Relaxed structures: F-43m CdSe(110) on Cmcm Ta3N5(001)

3 cells of CdSe(110) on 4 of Ta3N5(001), with [1-1-2] along [100]; the film is strained by +3.5% and −3.2% in the plane and −0.3% along its normal. The learned potential PET-MAD placed the film on the substrate, for up to three pairs of terminations. DFT then relaxed up to 6 Å on each side of the interface, with the rest of the substrate held and the rest of the film rigid, and the same atoms of each slab alone.

The interface (33 Cd, 100 N, 33 Se and 60 Ta atoms), relaxed in r2SCAN+rVV10:
226
Lattice="-7.7481 0 0 0 -10.2404 0 0 0 61.44" pbc="T T F"
N -5.814 -8.221 6.57
N -1.94 -8.221 6.57
N -3.877 -3.101 6.57
N -0.003 -3.101 6.57
Ta -3.877 -8.779 6.836
Ta -0.003 -8.779 6.836
Ta -5.814 -3.659 6.836
Ta -1.94 -3.659 6.836
N -5.813 -5.424 7.293
N -1.939 -5.424 7.293
N -3.876 -0.303 7.293
N -0.002 -0.303 7.293
Ta -5.812 -7 8.396
Ta -1.938 -7 8.396
Ta -3.875 -1.879 8.396
Ta -0.001 -1.879 8.396
N -3.875 -7.733 8.505
N -0.001 -7.733 8.505
N -5.812 -2.613 8.505
N -1.938 -2.613 8.505
N -5.809 -5.583 9.903
N -1.935 -5.583 9.903
N -7.746 -0.463 9.903
N -3.873 -0.463 9.903
N -5.812 -8.254 10.307
N -1.938 -8.254 10.307
N -3.875 -3.133 10.307
N -0.001 -3.133 10.307
Ta -7.745 -8.86 10.505
Ta -3.872 -8.86 10.505
Ta -5.809 -3.74 10.505
Ta -1.935 -3.74 10.505
Ta -5.811 -6.489 11.717
Ta -1.937 -6.489 11.717
Ta -3.874 -1.369 11.717
Ta 0 -1.369 11.717
N -3.874 -7.083 11.857
N 0 -7.083 11.857
N -5.811 -1.963 11.857
N -1.937 -1.963 11.857
N -3.874 -9.759 12.325
N 0 -9.759 12.325
N -5.811 -4.639 12.325
N -1.937 -4.639 12.325
Ta -3.874 -8.224 13.669
Ta 0 -8.224 13.669
N -5.811 -7.547 13.669
N -1.937 -7.547 13.669
Ta -5.811 -3.104 13.669
Ta -1.937 -3.104 13.669
N -3.874 -2.426 13.669
N 0 -2.426 13.669
N -3.874 -9.759 15.012
N 0 -9.759 15.012
N -5.811 -4.639 15.012
N -1.937 -4.639 15.012
N -3.874 -7.083 15.48
N 0 -7.083 15.48
N -5.811 -1.963 15.48
N -1.937 -1.963 15.48
Ta -5.811 -6.489 15.62
Ta -1.937 -6.489 15.62
Ta -3.874 -1.369 15.62
Ta 0 -1.369 15.62
Ta -3.874 -8.872 16.853
Ta 0 -8.872 16.853
Ta -5.811 -3.752 16.853
Ta -1.937 -3.752 16.853
N -5.811 -8.278 16.993
N -1.937 -8.278 16.993
N -3.874 -3.158 16.993
N 0 -3.158 16.993
N -5.811 -5.602 17.461
N -1.937 -5.602 17.461
N -3.874 -0.482 17.461
N 0 -0.482 17.461
N -3.874 -7.814 18.805
N 0 -7.814 18.805
Ta -5.811 -7.136 18.805
Ta -1.937 -7.136 18.805
N -5.811 -2.694 18.805
N -1.937 -2.694 18.805
Ta -3.874 -2.016 18.805
Ta 0 -2.016 18.805
N -5.811 -5.602 20.148
N -1.937 -5.602 20.148
N -3.874 -0.482 20.148
N 0 -0.482 20.148
N -5.811 -8.278 20.616
N -1.937 -8.278 20.616
N -3.874 -3.158 20.616
N 0 -3.158 20.616
Ta -3.874 -8.872 20.756
Ta 0 -8.872 20.756
Ta -5.811 -3.752 20.756
Ta -1.937 -3.752 20.756
Ta -5.811 -6.489 21.989
Ta -1.937 -6.489 21.989
Ta -3.874 -1.369 21.989
Ta 0 -1.369 21.989
N -3.874 -7.083 22.129
N 0 -7.083 22.129
N -5.811 -1.963 22.129
N -1.937 -1.963 22.129
N -3.874 -9.759 22.597
N 0 -9.759 22.597
N -5.811 -4.639 22.597
N -1.937 -4.639 22.597
Ta -3.874 -8.224 23.941
Ta 0 -8.224 23.941
N -5.811 -7.547 23.941
N -1.937 -7.547 23.941
Ta -5.811 -3.104 23.941
Ta -1.937 -3.104 23.941
N -3.874 -2.426 23.941
N 0 -2.426 23.941
N -3.874 -9.759 25.285
N 0 -9.759 25.285
N -5.811 -4.639 25.285
N -1.937 -4.639 25.285
N -3.874 -7.083 25.752
N 0 -7.083 25.752
N -5.811 -1.963 25.752
N -1.937 -1.963 25.752
Ta -5.811 -6.489 25.892
Ta -1.937 -6.489 25.892
Ta -3.874 -1.369 25.892
Ta 0 -1.369 25.892
Ta -7.747 -8.856 27.098
Ta -3.878 -8.855 27.103
Ta -5.796 -3.745 27.099
Ta -1.95 -3.712 27.096
N -5.814 -8.28 27.296
N -1.94 -8.256 27.283
N -0.006 -3.151 27.295
N -3.867 -3.143 27.298
N -5.793 -5.598 27.69
N -1.931 -5.576 27.734
N -7.718 -0.474 27.698
N -3.873 -0.466 27.724
N -3.834 -7.763 29.107
N -0.055 -7.774 29.104
Ta -1.919 -6.991 29.116
N -5.803 -2.633 29.074
Ta -0.024 -1.921 29.136
Ta -5.862 -7.08 29.177
N -1.94 -2.649 29.153
Ta -3.852 -1.844 29.233
N -5.86 -5.535 30.336
N -0.197 -0.386 30.268
N -1.945 -5.498 30.445
N -3.844 -0.342 30.469
Ta -5.794 -3.742 30.706
Ta -0.039 -8.916 30.841
Ta -3.893 -8.757 30.817
N -5.847 -8.367 30.797
Ta -1.986 -3.714 30.892
N -3.911 -3.17 30.951
N -7.691 -3.126 31.021
N -1.907 -8.213 31.129
Cd -1.83 -6.505 32.677
Se -4.317 -7.239 33.212
Cd -7.492 -2.429 33.175
Se -7.248 -10.116 33.297
Se -1.87 -3.882 33.55
Cd -4.787 -9.684 33.884
Cd -5.911 -6.34 35.15
Se -5.966 -3.667 35.076
Se -0.705 -6.999 35.179
Cd -3.468 -3.065 35.427
Cd -0.787 -9.561 35.529
Se -3.185 -0.441 35.574
Se -4.592 -7.029 37.391
Cd -2.006 -6.34 37.394
Cd -7.159 -2.993 37.366
Cd -4.656 -9.648 37.538
Se -1.969 -3.717 37.507
Se -7.13 -0.337 37.499
Cd -0.741 -9.741 39.597
Se -0.705 -7.107 39.596
Cd -5.906 -6.328 39.597
Se -5.87 -3.694 39.596
Cd -3.323 -2.914 39.597
Se -3.288 -0.28 39.596
Cd -4.615 -9.741 41.752
Se -4.579 -7.107 41.751
Cd -2.032 -6.328 41.752
Se -1.996 -3.694 41.751
Cd -7.197 -2.914 41.752
Se -7.162 -0.28 41.751
Cd -0.741 -9.741 43.907
Se -0.705 -7.107 43.906
Cd -5.906 -6.328 43.907
Se -5.87 -3.694 43.906
Cd -3.323 -2.914 43.907
Se -3.288 -0.28 43.906
Cd -4.615 -9.741 46.062
Se -4.579 -7.107 46.061
Cd -2.032 -6.328 46.062
Se -1.996 -3.694 46.061
Cd -7.197 -2.914 46.062
Se -7.162 -0.28 46.061
Cd -0.741 -9.741 48.216
Se -0.705 -7.107 48.215
Cd -5.906 -6.328 48.216
Se -5.87 -3.694 48.215
Cd -3.323 -2.914 48.216
Se -3.288 -0.28 48.215
Cd -4.657 -9.732 50.316
Cd -2.074 -6.319 50.316
Cd -7.239 -2.905 50.316
Se -4.621 -7.091 50.402
Se -2.038 -3.677 50.402
Se -7.203 -0.264 50.402
Se -0.714 -7.092 52.466
Se -5.879 -3.678 52.466
Se -3.297 -0.265 52.466
Cd -0.74 -9.719 52.635
Cd -5.905 -6.306 52.635
Cd -3.322 -2.892 52.635
Cd -5.043 -9.513 54.111
Cd -2.46 -6.1 54.111
Cd -7.626 -2.686 54.111
Se -4.735 -7.05 54.852
Se -2.153 -3.637 54.852
Se -7.318 -0.223 54.852

The strained slab of F-43m CdSe(110) alone (33 Cd and 33 Se atoms), relaxed in r2SCAN+rVV10:
66
Lattice="-7.7481 0 0 0 -10.2404 0 0 0 35.84" pbc="T T F"
Se -4.71 -7.087 6.978
Se -2.128 -3.674 6.975
Se -7.294 -0.26 6.978
Cd -5.021 -9.547 7.718
Cd -2.437 -6.135 7.718
Cd -7.604 -2.719 7.718
Cd -0.72 -9.75 9.192
Cd -5.887 -6.337 9.191
Cd -3.303 -2.923 9.189
Se -0.695 -7.122 9.364
Se -5.858 -3.709 9.363
Se -3.276 -0.295 9.362
Se -4.598 -7.122 11.421
Se -2.016 -3.709 11.422
Se -7.18 -0.296 11.422
Cd -4.635 -9.763 11.511
Cd -2.054 -6.347 11.512
Cd -7.218 -2.936 11.511
Cd -0.716 -9.772 13.61
Se -0.68 -7.138 13.609
Cd -5.881 -6.359 13.61
Se -5.846 -3.725 13.609
Cd -3.298 -2.945 13.61
Se -3.263 -0.312 13.609
Cd -4.59 -9.772 15.765
Se -4.554 -7.138 15.764
Cd -2.007 -6.359 15.765
Se -1.972 -3.725 15.764
Cd -7.172 -2.945 15.765
Se -7.137 -0.312 15.764
Cd -0.716 -9.772 17.92
Se -0.68 -7.138 17.919
Cd -5.881 -6.359 17.92
Se -5.846 -3.725 17.919
Cd -3.298 -2.945 17.92
Se -3.263 -0.312 17.919
Cd -4.59 -9.772 20.075
Se -4.554 -7.138 20.074
Cd -2.007 -6.359 20.075
Se -1.972 -3.725 20.074
Cd -7.172 -2.945 20.075
Se -7.137 -0.312 20.074
Cd -0.716 -9.772 22.23
Se -0.68 -7.138 22.229
Cd -5.881 -6.359 22.23
Se -5.846 -3.725 22.229
Cd -3.298 -2.945 22.23
Se -3.263 -0.312 22.229
Cd -4.631 -9.763 24.33
Cd -2.049 -6.35 24.33
Cd -7.214 -2.936 24.33
Se -4.596 -7.122 24.415
Se -2.013 -3.708 24.415
Se -7.178 -0.295 24.415
Se -0.689 -7.123 26.48
Se -5.854 -3.71 26.48
Se -3.272 -0.296 26.48
Cd -0.715 -9.75 26.648
Cd -5.88 -6.337 26.648
Cd -3.297 -2.923 26.648
Cd -5.018 -9.545 28.125
Cd -2.436 -6.131 28.125
Cd -7.601 -2.718 28.125
Se -4.71 -7.081 28.865
Se -2.128 -3.668 28.865
Se -7.293 -0.254 28.865
